Relaxed structures: Fm-3m BaO(100) on I-42d CuInSe2(101)

7 cells of BaO(100) on 3 of CuInSe2(101), with [001] along [010]; the film is strained by +4.9% and +0.8% in the plane and −1.5% along its normal. The learned potential PET-MAD placed the film on the substrate, for up to three pairs of terminations. DFT then relaxed up to 6 Å on each side of the interface, with the rest of the substrate held and the rest of the film rigid, and the same atoms of each slab alone.

The interface (49 Ba, 30 Cu, 30 In, 49 O and 60 Se atoms), relaxed in r2SCAN+rVV10:
218
Lattice="5.7861 0 0 -2.893 19.4621 0 0 0 57.6" pbc="T T F"
Se 1.385 5.8 6.91
Se -1.508 12.288 6.91
Se 1.385 18.775 6.91
Se 4.601 3.359 8.078
Se 1.708 9.846 8.078
Se -1.185 16.334 8.078
In 3.33 1.174 8.286
In 0.437 7.661 8.286
In 3.33 14.148 8.286
In 2.916 5.156 8.852
In 0.023 11.643 8.852
In 2.916 18.131 8.852
Se 1.321 0.78 9.813
Se 4.214 7.267 9.813
Se 1.321 13.754 9.813
Cu -0.144 2.715 10.135
Cu 2.749 9.202 10.135
Cu -0.144 15.69 10.135
Se 1.292 4.567 10.848
Se -1.601 11.055 10.848
Se 1.292 17.542 10.848
Cu 2.911 0.029 11.476
Cu 0.018 6.517 11.476
Cu 2.911 13.004 11.476
Se 4.328 1.921 12.004
Se 1.434 8.408 12.004
Se -1.458 14.896 12.004
In 2.893 3.944 12.799
In 0 10.431 12.799
In 2.893 16.919 12.799
Se 4.514 5.888 13.446
Se 1.621 12.376 13.446
Se -1.272 18.863 13.446
In 0 1.345 14.093
In 2.893 7.833 14.093
In 0 14.32 14.093
Se 1.446 3.367 14.897
Se -1.446 9.855 14.897
Se 1.446 16.342 14.897
Cu 0 5.234 15.388
Cu 2.893 11.721 15.388
Cu 0 18.209 15.388
Se 4.165 0.691 16.035
Se 1.272 7.178 16.035
Se -1.621 13.666 16.035
Cu 2.893 2.635 16.683
Cu 0 9.123 16.683
Cu 2.893 15.61 16.683
Se 4.34 4.502 17.174
Se 1.446 10.989 17.174
Se -1.446 17.476 17.174
In 0 0.037 17.978
In 2.893 6.524 17.978
In 0 13.011 17.978
Se 1.621 1.981 18.625
Se 4.514 8.469 18.625
Se 1.621 14.956 18.625
In 0 3.925 19.272
In 2.893 10.413 19.272
In 0 16.9 19.272
Se 1.446 5.948 20.076
Se -1.446 12.435 20.076
Se 1.446 18.922 20.076
Cu 2.893 1.327 20.567
Cu 0 7.814 20.567
Cu 2.893 14.302 20.567
Se 4.165 3.271 21.214
Se 1.272 9.759 21.214
Se -1.621 16.246 21.214
Cu 2.893 5.216 21.862
Cu 0 11.703 21.862
Cu 2.893 18.19 21.862
Se 1.446 0.595 22.353
Se 4.34 7.082 22.353
Se 1.446 13.569 22.353
In 0 2.617 23.156
In 2.893 9.104 23.156
In 0 15.592 23.156
Se 1.621 4.561 23.804
Se -1.272 11.049 23.804
Se 1.621 17.536 23.804
In 2.893 0.018 24.451
In 0 6.506 24.451
In 2.893 12.993 24.451
Se 4.34 2.041 25.255
Se 1.446 8.528 25.255
Se -1.446 15.015 25.255
Cu 2.893 3.907 25.746
Cu 0 10.395 25.746
Cu 2.893 16.882 25.746
Se 4.165 5.851 26.393
Se 1.272 12.339 26.393
Se -1.621 18.826 26.393
Cu 2.899 7.783 27.013
Cu 0.032 14.303 27.022
Cu -0.011 1.302 27.051
Se 1.45 3.171 27.487
Se 4.296 9.675 27.491
Se 1.443 16.192 27.515
In -0.047 5.117 28.367
In 2.848 11.664 28.35
In -0.013 18.19 28.369
Se 1.526 7.15 28.881
Se -1.365 13.679 28.889
Se 4.524 0.642 29.006
In 2.909 2.648 29.607
In -0.131 9.025 29.616
In 2.877 15.679 29.629
Cu 3.237 6.632 30.359
Se 1.195 11.217 30.393
Cu 0.316 13.492 30.446
Cu 0.48 0.03 30.505
Se 4.365 4.6 30.526
Se -1.254 17.492 30.614
Cu 2.771 9.822 31.151
Se 1.15 2.097 31.372
Se 4.289 8.282 31.676
Se 1.577 14.95 31.678
Cu 0.043 16.594 32.486
Cu 2.698 2.712 32.856
O -0.064 16.816 34.345
Ba 3.081 0.027 34.416
Ba 2.974 5.942 34.394
Ba 3.109 11.261 34.435
Ba 2.994 16.716 34.4
O 3.255 3.102 34.515
Ba 0.05 3.169 34.47
Ba 0.236 8.582 34.498
Ba 0.205 13.831 34.492
O 0.349 5.711 34.642
O 2.663 19.286 34.638
O 2.783 8.524 34.692
O -0.056 11.249 34.664
O 2.775 13.878 34.741
O 2.949 0.14 37.047
Ba 0.148 0.135 37.099
O 0.193 2.959 37.078
O 3.089 5.688 37.083
O 3.001 11.241 37.145
O 0.089 14.111 37.136
Ba 0.162 16.8 37.133
O 2.988 16.807 37.097
Ba 2.995 2.971 37.156
Ba 0.128 5.777 37.173
O 0.082 8.521 37.162
Ba 3.09 8.534 37.199
Ba 0.207 11.263 37.202
Ba 3.084 14.029 37.192
O 0.132 0.151 39.88
Ba 3.025 0.151 39.88
Ba 0.132 2.931 39.88
O 3.025 2.931 39.88
O 0.132 5.712 39.88
Ba 3.025 5.712 39.88
Ba 0.132 8.492 39.88
O 3.025 8.492 39.88
O 0.132 11.272 39.88
Ba 3.025 11.272 39.88
Ba 0.132 14.053 39.88
O 3.025 14.053 39.88
O 0.132 16.833 39.88
Ba 3.025 16.833 39.88
Ba 0.132 0.151 42.597
O 3.025 0.151 42.597
O 0.132 2.931 42.597
Ba 3.025 2.931 42.597
Ba 0.132 5.712 42.597
O 3.025 5.712 42.597
O 0.132 8.492 42.597
Ba 3.025 8.492 42.597
Ba 0.132 11.272 42.597
O 3.025 11.272 42.597
O 0.132 14.053 42.597
Ba 3.025 14.053 42.597
Ba 0.132 16.833 42.597
O 3.025 16.833 42.597
O 0.132 0.151 45.314
Ba 3.025 0.151 45.314
Ba 0.132 2.931 45.314
O 3.025 2.931 45.314
O 0.132 5.712 45.314
Ba 3.025 5.712 45.314
Ba 0.132 8.492 45.314
O 3.025 8.492 45.314
O 0.132 11.272 45.314
Ba 3.025 11.272 45.314
Ba 0.132 14.053 45.314
O 3.025 14.053 45.314
O 0.132 16.833 45.314
Ba 3.025 16.833 45.314
Ba 0.138 0.153 48.048
Ba 3.031 2.934 48.048
Ba 0.138 5.714 48.048
Ba 3.031 8.494 48.048
Ba 0.138 11.275 48.048
Ba 3.031 14.055 48.048
Ba 0.138 16.835 48.048
O 2.999 0.148 48.106
O 0.107 2.928 48.106
O 2.999 5.708 48.106
O 0.106 8.489 48.106
O 2.999 11.269 48.106
O 0.106 14.049 48.106
O 2.999 16.83 48.106
O 0.122 0.133 50.602
O 3.016 2.913 50.602
O 0.122 5.694 50.602
O 3.016 8.474 50.602
O 0.122 11.254 50.602
O 3.016 14.034 50.602
O 0.123 16.815 50.602
Ba 3.021 0.148 50.718
Ba 0.128 2.928 50.718
Ba 3.021 5.708 50.718
Ba 0.128 8.489 50.718
Ba 3.021 11.269 50.718
Ba 0.128 14.049 50.718
Ba 3.021 16.829 50.718

The strained slab of Fm-3m BaO(100) alone (49 Ba and 49 O atoms), relaxed in r2SCAN+rVV10:
98
Lattice="5.7861 0 0 -2.893 19.4621 0 0 0 30.24" pbc="T T F"
Ba 3.091 0.155 7.018
Ba 0.204 2.939 7.017
Ba 3.098 5.72 7.015
Ba 0.202 8.497 7.017
Ba 3.092 11.283 7.019
Ba 0.196 14.058 7.02
Ba 3.089 16.84 7.02
O 5.68 0.158 7.138
O 2.783 2.951 7.139
O -0.071 5.727 7.139
O 2.781 8.501 7.14
O -0.106 11.293 7.14
O 2.783 14.059 7.139
O -0.109 16.852 7.139
O 2.998 0.162 9.623
O 0.107 2.943 9.622
O 2.996 5.722 9.62
O 0.106 8.504 9.624
O 3 11.284 9.624
O 0.103 14.066 9.624
O 2.995 16.844 9.624
Ba 0.184 0.16 9.684
Ba 3.079 2.942 9.684
Ba 0.192 5.723 9.685
Ba 3.077 8.503 9.685
Ba 0.186 11.284 9.684
Ba 3.078 14.064 9.685
Ba 0.184 16.843 9.686
O 0.135 0.166 12.41
Ba 3.028 0.166 12.41
Ba 0.135 2.946 12.41
O 3.028 2.946 12.41
O 0.135 5.727 12.41
Ba 3.028 5.727 12.41
Ba 0.135 8.507 12.41
O 3.028 8.507 12.41
O 0.135 11.287 12.41
Ba 3.028 11.287 12.41
Ba 0.135 14.068 12.41
O 3.028 14.068 12.41
O 0.135 16.848 12.41
Ba 3.028 16.848 12.41
Ba 0.135 0.166 15.127
O 3.028 0.166 15.127
O 0.135 2.946 15.127
Ba 3.028 2.946 15.127
Ba 0.135 5.727 15.127
O 3.028 5.727 15.127
O 0.135 8.507 15.127
Ba 3.028 8.507 15.127
Ba 0.135 11.287 15.127
O 3.028 11.287 15.127
O 0.135 14.068 15.127
Ba 3.028 14.068 15.127
Ba 0.135 16.848 15.127
O 3.028 16.848 15.127
O 0.135 0.166 17.844
Ba 3.028 0.166 17.844
Ba 0.135 2.946 17.844
O 3.028 2.946 17.844
O 0.135 5.727 17.844
Ba 3.028 5.727 17.844
Ba 0.135 8.507 17.844
O 3.028 8.507 17.844
O 0.135 11.287 17.844
Ba 3.028 11.287 17.844
Ba 0.135 14.068 17.844
O 3.028 14.068 17.844
O 0.135 16.848 17.844
Ba 3.028 16.848 17.844
Ba 0.141 0.169 20.578
O 3.003 0.163 20.635
O 0.11 2.943 20.635
Ba 3.034 2.949 20.578
Ba 0.141 5.729 20.578
O 3.003 5.724 20.635
O 0.11 8.504 20.635
Ba 3.034 8.509 20.578
Ba 0.141 11.29 20.578
O 3.003 11.284 20.635
O 0.11 14.064 20.635
Ba 3.034 14.07 20.578
O 3.003 16.845 20.635
Ba 0.141 16.85 20.578
O 0.126 0.148 23.132
O 3.019 2.928 23.132
O 0.126 5.709 23.132
O 3.019 8.489 23.132
O 0.126 11.269 23.132
O 3.019 14.05 23.132
O 0.126 16.83 23.132
Ba 3.024 0.163 23.247
Ba 0.131 2.943 23.247
Ba 3.024 5.723 23.247
Ba 0.131 8.504 23.247
Ba 3.024 11.284 23.247
Ba 0.131 14.064 23.247
Ba 3.024 16.845 23.247

The interface (49 Ba, 30 Cu, 30 In, 49 O and 60 Se atoms), relaxed in r2SCAN+rVV10:
218
Lattice="5.7861 0 0 -2.893 19.4621 0 0 0 57.6" pbc="T T F"
Se 1.609 2.059 6.844
Se 4.502 8.546 6.844
Se 1.609 15.033 6.844
Cu 0.001 0.679 7.617
Cu 2.894 7.167 7.617
Cu 0.001 13.654 7.617
Cu 0.295 3.376 8.212
Cu 3.188 9.863 8.212
Cu 0.295 16.351 8.212
Se 1.304 5.729 8.391
Se -1.589 12.217 8.391
Se 1.304 18.704 8.391
In 2.776 1.387 9.036
In -0.118 7.874 9.036
In 2.775 14.361 9.036
Se 4.431 3.284 9.85
Se 1.538 9.772 9.85
Se -1.355 16.259 9.85
In 2.871 5.309 10.439
In -0.022 11.796 10.439
In 2.871 18.284 10.439
Se 1.455 0.802 11.241
Se 4.348 7.289 11.241
Se 1.455 13.777 11.241
Cu 0 2.654 11.734
Cu 2.893 9.141 11.734
Cu 0 15.628 11.734
Se 1.272 4.598 12.381
Se -1.621 11.085 12.381
Se 1.272 17.573 12.381
Cu 2.893 0.055 13.028
Cu 0 6.542 13.028
Cu 2.893 13.03 13.028
Se 4.34 1.921 13.519
Se 1.446 8.409 13.519
Se -1.446 14.896 13.519
In 2.893 3.944 14.323
In 0 10.431 14.323
In 2.893 16.919 14.323
Se 4.514 5.888 14.97
Se 1.621 12.376 14.97
Se -1.272 18.863 14.97
In 0 1.345 15.618
In 2.893 7.833 15.618
In 0 14.32 15.618
Se 1.446 3.367 16.421
Se -1.446 9.855 16.421
Se 1.446 16.342 16.421
Cu 0 5.234 16.912
Cu 2.893 11.721 16.912
Cu 0 18.209 16.912
Se 4.165 0.691 17.56
Se 1.272 7.178 17.56
Se -1.621 13.666 17.56
Cu 2.893 2.635 18.207
Cu 0 9.123 18.207
Cu 2.893 15.61 18.207
Se 4.34 4.502 18.698
Se 1.446 10.989 18.698
Se -1.446 17.476 18.698
In 0 0.037 19.502
In 2.893 6.524 19.502
In 0 13.011 19.502
Se 1.621 1.981 20.149
Se 4.514 8.469 20.149
Se 1.621 14.956 20.149
In 0 3.925 20.797
In 2.893 10.413 20.797
In 0 16.9 20.797
Se 1.446 5.948 21.6
Se -1.446 12.435 21.6
Se 1.446 18.922 21.6
Cu 2.893 1.327 22.091
Cu 0 7.814 22.091
Cu 2.893 14.302 22.091
Se 4.165 3.271 22.739
Se 1.272 9.759 22.739
Se -1.621 16.246 22.739
Cu 2.893 5.216 23.386
Cu 0 11.703 23.386
Cu 2.893 18.19 23.386
Se 1.446 0.595 23.877
Se 4.34 7.082 23.877
Se 1.446 13.569 23.877
In 0 2.617 24.681
In 2.893 9.104 24.681
In 0 15.592 24.681
Se 1.621 4.561 25.328
Se -1.272 11.049 25.328
Se 1.621 17.536 25.328
In 2.893 0.018 25.975
In 0 6.506 25.975
In 2.893 12.993 25.975
Se 4.308 2.037 26.775
Se 1.466 8.52 26.795
Se -1.475 15.03 26.769
Cu 2.872 3.919 27.343
Cu 0.034 10.431 27.3
Cu 2.866 16.895 27.318
Se 4.169 5.873 27.902
Se 1.284 12.4 27.913
Se -1.622 18.855 27.922
Cu -0.167 1.238 28.656
Cu 2.858 7.782 28.673
Cu -0.256 14.156 28.679
Se 1.208 3.221 28.949
Se 1.255 16.099 28.943
Se -1.407 9.637 29.04
In 0.023 5.438 29.915
In 0.055 18.265 29.865
In 2.763 11.53 29.99
In 3.415 2.801 30.134
In 3.37 15.642 30.304
In 0.707 9.579 30.599
Se 4.577 0.606 30.732
Se 1.712 7.17 30.699
Se -1.295 13.407 30.704
Se 4.072 4.682 31.661
Se -1.549 17.542 31.722
Se 2.199 10.684 32.7
Ba 2.7 7.681 34.406
Ba 2.754 2.343 34.499
Ba 2.667 13.654 34.49
Ba -0.193 16.293 34.544
Ba 2.702 19.084 34.476
Ba -0.141 5.038 34.566
Ba -0.44 10.717 34.565
O 2.503 10.674 34.569
O 5.351 2.316 34.715
O 2.434 5.097 34.723
O -0.568 7.947 34.66
O -0.587 13.435 34.718
O 2.396 16.221 34.682
O -0.456 19.053 34.686
O 2.556 7.95 37.134
O -0.298 10.69 37.15
O 2.548 13.425 37.143
Ba -0.186 2.326 37.233
O 2.625 2.362 37.154
O -0.304 5.118 37.192
Ba -0.226 7.883 37.18
Ba 2.6 10.675 37.248
Ba -0.236 13.505 37.218
O -0.329 16.272 37.187
Ba 2.688 16.302 37.23
O 2.598 19.018 37.164
Ba -0.204 19.053 37.212
Ba 2.709 5.108 37.25
O -0.271 2.35 39.938
Ba 2.622 2.35 39.938
Ba -0.271 5.131 39.938
O 2.622 5.131 39.938
O -0.271 7.911 39.938
Ba 2.622 7.911 39.938
Ba -0.271 10.691 39.938
O 2.622 10.691 39.938
O -0.271 13.472 39.938
Ba 2.622 13.472 39.938
Ba -0.271 16.252 39.938
O 2.622 16.252 39.938
O -0.271 19.032 39.938
Ba 2.622 19.032 39.938
Ba -0.271 2.35 42.655
O 2.622 2.35 42.655
O -0.271 5.131 42.655
Ba 2.622 5.131 42.655
Ba -0.271 7.911 42.655
O 2.622 7.911 42.655
O -0.271 10.691 42.655
Ba 2.622 10.691 42.655
Ba -0.271 13.472 42.655
O 2.622 13.472 42.655
O -0.271 16.252 42.655
Ba 2.622 16.252 42.655
Ba -0.271 19.032 42.655
O 2.622 19.032 42.655
O -0.271 2.35 45.372
Ba 2.622 2.35 45.372
Ba -0.271 5.131 45.372
O 2.622 5.131 45.372
O -0.271 7.911 45.372
Ba 2.622 7.911 45.372
Ba -0.271 10.691 45.372
O 2.622 10.691 45.372
O -0.271 13.472 45.372
Ba 2.622 13.472 45.372
Ba -0.271 16.252 45.372
O 2.622 16.252 45.372
O -0.271 19.032 45.372
Ba 2.622 19.032 45.372
Ba -0.265 2.353 48.106
Ba 2.628 5.133 48.106
Ba -0.265 7.913 48.106
Ba 2.628 10.694 48.106
Ba -0.265 13.474 48.106
Ba 2.628 16.254 48.106
Ba -0.265 19.035 48.106
O 2.596 2.347 48.164
O -0.296 5.127 48.164
O 2.596 7.908 48.164
O -0.296 10.688 48.164
O 2.596 13.468 48.164
O -0.296 16.249 48.164
O 2.596 19.029 48.164
O -0.28 2.332 50.66
O 2.613 5.112 50.66
O -0.28 7.893 50.66
O 2.613 10.673 50.66
O -0.28 13.453 50.66
O 2.613 16.234 50.66
O -0.28 19.014 50.66
Ba 2.618 2.347 50.776
Ba -0.275 5.127 50.776
Ba 2.618 7.907 50.776
Ba -0.275 10.688 50.776
Ba 2.618 13.468 50.776
Ba -0.275 16.248 50.776
Ba 2.618 19.029 50.776
